Relaxed surfaces of GeNLi (R3m)

Miller indices refer to the conventional cell with roughly a = 2.9 Å, c = 13.6 Å. A slab's termination, or an adsorbate's site, needn't be the most stable one. Unless it was free, the lattice is the bulk crystal's, which may come from another functional.

A (10-11) slab (6 Ge, 6 Li and 6 N atoms), relaxed in r2SCAN+rVV10 with the first 6 atoms held:
18
Lattice="2.972 0 0 -1.486 4.8394 0 0 0 28.0063" pbc="T T F"
Ge 0 0.95 12.096
N 1.486 2.065 12.767
Li 0 3.518 13.377
Ge 1.486 1.406 14.629
N 0 2.521 15.3
Li 1.486 3.974 15.91
Ge 0 1.738 6.454
N 1.486 1.911 7.714
Li 0 3.092 8.681
Ge 1.486 0.829 9.368
N 0 1.783 10.264
Li 1.486 3.093 11.035
Ge 0 1.956 17.243
N 1.486 3.077 17.787
Li 0 4.582 18.186
Ge 1.486 3.031 19.888
N 0 4.19 20.132
Li 0 0.647 20.605

A (11-20) slab (20 Ge, 20 Li and 20 N atoms), relaxed in r2SCAN+rVV10:
60
Lattice="5.0624 0 0 1.5727 9.686 0 0 0 28.9202" pbc="T T F"
Ge 1.853 0.653 6.835
Li 5.37 7.433 7.321
N 3.917 8.691 7.288
Ge 0.485 2.971 8.321
Ge 2.968 7.391 8.268
Li 1.094 5.464 8.6
N 1.152 1.269 8.683
N 4.397 6.195 8.681
Li 4.303 9.569 9.081
Ge 3.479 4.889 9.692
Ge 0.128 0.049 9.84
N 4.845 3.488 10.036
N 3.073 8.4 10.134
Li 4.786 7.2 10.333
Li 1.599 2.282 10.473
Ge 4.01 2.322 11.359
Ge 2.228 7.157 11.359
N 3.691 5.854 11.535
N 0.414 1.042 11.573
Li 5.472 4.739 11.599
Li 3.704 9.501 11.747
Ge 2.921 4.678 12.878
Ge 6.239 9.536 12.907
N 4.408 3.393 12.993
N 2.632 8.217 13.01
Li 1.133 2.259 13.11
Li 4.435 7.041 13.078
N 5.194 0.942 14.46
Ge 3.73 2.264 14.46
Li 5.265 4.653 14.46
N 3.423 5.77 14.46
Ge 1.964 7.081 14.46
Li 3.519 9.463 14.46
Li 1.133 2.259 15.81
Li 4.435 7.041 15.842
N 4.408 3.393 15.927
N 2.632 8.217 15.91
Ge 2.921 4.678 16.042
Ge 6.239 9.536 16.014
Li 3.704 9.501 17.173
N 0.414 1.042 17.347
Li 5.472 4.739 17.321
N 3.691 5.854 17.386
Ge 4.01 2.322 17.561
Ge 2.228 7.157 17.561
Li 1.599 2.282 18.447
Li 4.786 7.2 18.587
N 3.073 8.4 18.786
N 4.845 3.488 18.884
Ge 0.128 0.049 19.081
Ge 3.479 4.889 19.228
Li 4.303 9.569 19.839
N 1.152 1.269 20.238
N 4.397 6.195 20.24
Li 1.094 5.464 20.32
Ge 0.485 2.971 20.599
Ge 2.968 7.391 20.652
Li 5.37 7.433 21.599
N 3.917 8.691 21.633
Ge 1.853 0.653 22.085

A (01-12) slab (6 Ge, 6 Li and 6 N atoms), relaxed in r2SCAN+rVV10 with the first 8 atoms held:
18
Lattice="2.972 0 0 0 5.0624 0 0 0 28.5616" pbc="T T F"
Li 1.486 0.746 11.846
Ge 0 3.353 11.873
N 1.486 3.983 13.012
Ge 1.486 2.48 14.294
Li 0 4.936 14.267
N 0 3.11 15.433
Ge 0 1.608 16.716
Li 1.486 4.063 16.689
Ge 0 0.902 6.941
N 1.486 0.472 8.056
Ge 1.486 4.153 9.436
Li 0 1.642 9.614
N 0 4.855 10.554
N 1.486 2.27 17.804
Li 0 3.322 18.953
Ge 1.486 0.967 19.407
N 0 1.824 20.328
Li 1.486 2.508 21.277

A (02-21) slab (10 Ge, 10 Li and 10 N atoms), relaxed in r2SCAN+rVV10 with the first 12 atoms held:
30
Lattice="2.972 0 0 -1.486 9.564 0 0 0 27.511" pbc="T T F"
Li 1.486 1.944 11.509
N 1.486 5.371 11.818
Ge 1.486 9.14 12.157
Li 0 6.611 12.791
N 1.486 0.473 13.099
Ge 1.486 4.242 13.439
Li 0 1.713 14.072
N 0 5.14 14.381
Ge 0 8.909 14.72
Li 1.486 6.38 15.354
N 0 0.242 15.663
Ge 0 4.011 16.002
Ge -0.005 1.572 6.85
Ge 1.488 5.866 8.026
N 1.481 1.422 8.071
N 0.002 5.717 9.236
Li -0.003 2.333 9.336
Ge -0.003 9.542 9.52
Li 1.482 6.976 10.428
N -0.002 0.792 10.569
Ge 0 4.545 10.814
Li 1.486 1.495 16.471
N 1.486 4.948 16.857
Li -0.002 6.331 17.641
Ge 1.486 9.001 17.589
N 1.486 0.458 18.205
Li -0.004 1.648 18.938
Ge 1.484 4.322 18.865
N -0.003 5.441 19.394
Li 1.483 6.494 20.003

A (02-21) slab (10 Ge, 10 Li and 10 N atoms), relaxed in r2SCAN+rVV10 with the first 12 atoms held:
30
Lattice="2.972 0 0 -1.486 9.564 0 0 0 27.511" pbc="T T F"
Li 1.486 1.944 11.509
N 1.486 5.371 11.818
Ge 1.486 9.14 12.157
Li 0 6.611 12.791
N 1.486 0.473 13.099
Ge 1.486 4.242 13.439
Li 0 1.713 14.072
N 0 5.14 14.381
Ge 0 8.909 14.72
Li 1.486 6.38 15.354
N 0 0.242 15.663
Ge 0 4.011 16.002
Ge 0 1.706 6.87
Ge 1.484 5.751 8.001
N 1.486 1.484 8.095
N -0.002 5.684 9.229
Li 0.001 2.349 9.363
Ge 1.487 0.002 9.502
Li 1.486 6.962 10.39
N 0.001 0.79 10.566
Ge 0 4.538 10.83
Li 1.486 1.496 16.472
N 1.486 4.946 16.86
Li -0.002 6.337 17.648
Ge 1.487 8.998 17.583
N 1.487 0.453 18.204
Li -0.001 1.646 18.934
Ge 1.485 4.314 18.859
N -0.001 5.43 19.396
Li 1.485 6.469 20.026

A (0001) slab (12 Ge, 12 Li and 12 N atoms), relaxed in r2SCAN+rVV10 with the first 16 atoms held:
36
Lattice="5.9441 0 0 -2.972 5.1477 0 0 0 28.3481" pbc="T T F"
Li 0 1.716 11.793
Li 2.972 1.716 11.793
Li -1.486 4.29 11.793
Li 1.486 4.29 11.793
Ge 0 0 14.255
Ge 2.972 0 14.255
Ge -1.486 2.574 14.255
Ge 1.486 2.574 14.255
N 0 1.716 15.233
N 2.972 1.716 15.233
N -1.486 4.29 15.233
N 1.486 4.29 15.233
Li 1.486 0.858 16.555
Li 4.458 0.858 16.555
Li 0 3.432 16.555
Li 2.972 3.432 16.555
Li 0 0 7.622
Ge 0 3.432 9.485
Ge 1.468 0.848 9.558
Ge 4.476 0.848 9.558
Ge 2.972 3.452 9.558
N 2.972 0.005 10.514
N 1.491 2.571 10.514
N 4.454 2.571 10.514
N 0 0 10.623
Ge -1.492 4.293 18.992
Ge 0.018 1.733 19.117
Ge 2.942 1.733 19.117
Ge 1.48 4.266 19.117
N 1.48 0.819 20.059
N 4.452 0.861 20.131
N -0.043 3.456 20.059
N 3.003 3.456 20.059
Li -1.492 2.602 21.15
Li -2.956 5.139 21.15
Li -0.027 5.139 21.15
